Relaxed surfaces of TiVN (P4/nmm)

Miller indices refer to the conventional cell with roughly a = 3.1 Å, c = 7.2 Å. A slab's termination, or an adsorbate's site, needn't be the most stable one. Unless it was free, the lattice is the bulk crystal's, which may come from another functional.

A (001) slab (4 N, 4 Ti and 4 V atoms), relaxed in RPBE:
12
Lattice="3.069 0 0 0 3.069 0 0 0 27.1332" pbc="T T F"
N 0.767 0.767 7.336
Ti 2.302 2.302 7.535
V 0.767 0.767 9.366
V 2.302 2.302 10.543
Ti 0.767 0.767 12.534
N 2.302 2.302 12.52
N 0.767 0.767 14.613
Ti 2.302 2.302 14.599
V 0.767 0.767 16.591
V 2.302 2.302 17.767
Ti 0.767 0.767 19.599
N 2.302 2.302 19.797

A (001) slab with F added as an adsorbate (1 F, 16 N, 16 Ti and 16 V atoms), relaxed in RPBE with the first 24 atoms held:
49
Lattice="6.1381 0 0 0 6.1381 0 0 0 27.1332" pbc="T T F"
N 0.767 0.767 6.086
N 3.836 0.767 6.086
N 0.767 3.836 6.086
N 3.836 3.836 6.086
Ti 2.302 2.302 6.285
Ti 5.371 2.302 6.285
Ti 2.302 5.371 6.285
Ti 5.371 5.371 6.285
V 0.767 0.767 8.116
V 3.836 0.767 8.116
V 0.767 3.836 8.116
V 3.836 3.836 8.116
V 2.302 2.302 9.293
V 5.371 2.302 9.293
V 2.302 5.371 9.293
V 5.371 5.371 9.293
Ti 0.767 0.767 11.284
Ti 3.836 0.767 11.284
N 2.302 2.302 11.27
N 5.371 2.302 11.27
Ti 0.767 3.836 11.284
Ti 3.836 3.836 11.284
N 2.302 5.371 11.27
N 5.371 5.371 11.27
Ti 2.306 2.298 13.342
Ti 5.367 2.298 13.342
N 0.767 3.836 13.339
Ti 2.306 5.375 13.342
Ti 5.367 5.375 13.342
N 0.767 0.767 13.365
N 3.836 0.767 13.38
N 3.836 3.836 13.365
V 0.767 0.767 15.346
V 0.767 3.836 15.292
V 3.836 3.836 15.346
V 3.836 0.767 15.361
V 2.286 2.318 16.522
V 5.387 2.318 16.522
V 2.286 5.355 16.522
V 5.387 5.355 16.522
Ti 0.767 0.767 18.341
Ti 3.836 3.836 18.341
Ti 3.836 0.767 18.365
N 2.306 2.298 18.512
N 5.367 2.298 18.512
N 2.306 5.375 18.512
N 5.367 5.375 18.512
Ti 0.767 3.836 18.78
F 0.767 3.836 20.606

A (001) slab (16 N, 16 Ti and 16 V atoms), relaxed in RPBE with the first 24 atoms held:
48
Lattice="6.1381 0 0 0 6.1381 0 0 0 27.1332" pbc="T T F"
N 0.767 0.767 6.086
N 3.836 0.767 6.086
N 0.767 3.836 6.086
N 3.836 3.836 6.086
Ti 2.302 2.302 6.285
Ti 5.371 2.302 6.285
Ti 2.302 5.371 6.285
Ti 5.371 5.371 6.285
V 0.767 0.767 8.116
V 3.836 0.767 8.116
V 0.767 3.836 8.116
V 3.836 3.836 8.116
V 2.302 2.302 9.293
V 5.371 2.302 9.293
V 2.302 5.371 9.293
V 5.371 5.371 9.293
Ti 0.767 0.767 11.284
Ti 3.836 0.767 11.284
N 2.302 2.302 11.27
N 5.371 2.302 11.27
Ti 0.767 3.836 11.284
Ti 3.836 3.836 11.284
N 2.302 5.371 11.27
N 5.371 5.371 11.27
Ti 2.302 2.302 13.343
Ti 5.371 2.302 13.343
Ti 2.302 5.371 13.343
Ti 5.371 5.371 13.343
N 0.767 0.767 13.362
N 3.836 0.767 13.361
N 0.767 3.836 13.362
N 3.836 3.836 13.362
V 0.767 0.767 15.336
V 3.836 0.767 15.337
V 0.767 3.836 15.336
V 3.836 3.836 15.336
V 2.302 2.302 16.517
V 5.371 2.302 16.517
V 2.302 5.371 16.517
V 5.371 5.371 16.517
Ti 0.767 0.767 18.344
Ti 3.836 0.767 18.344
Ti 0.767 3.836 18.344
Ti 3.836 3.836 18.344
N 2.302 2.302 18.545
N 5.371 2.302 18.545
N 2.302 5.371 18.545
N 5.371 5.371 18.545
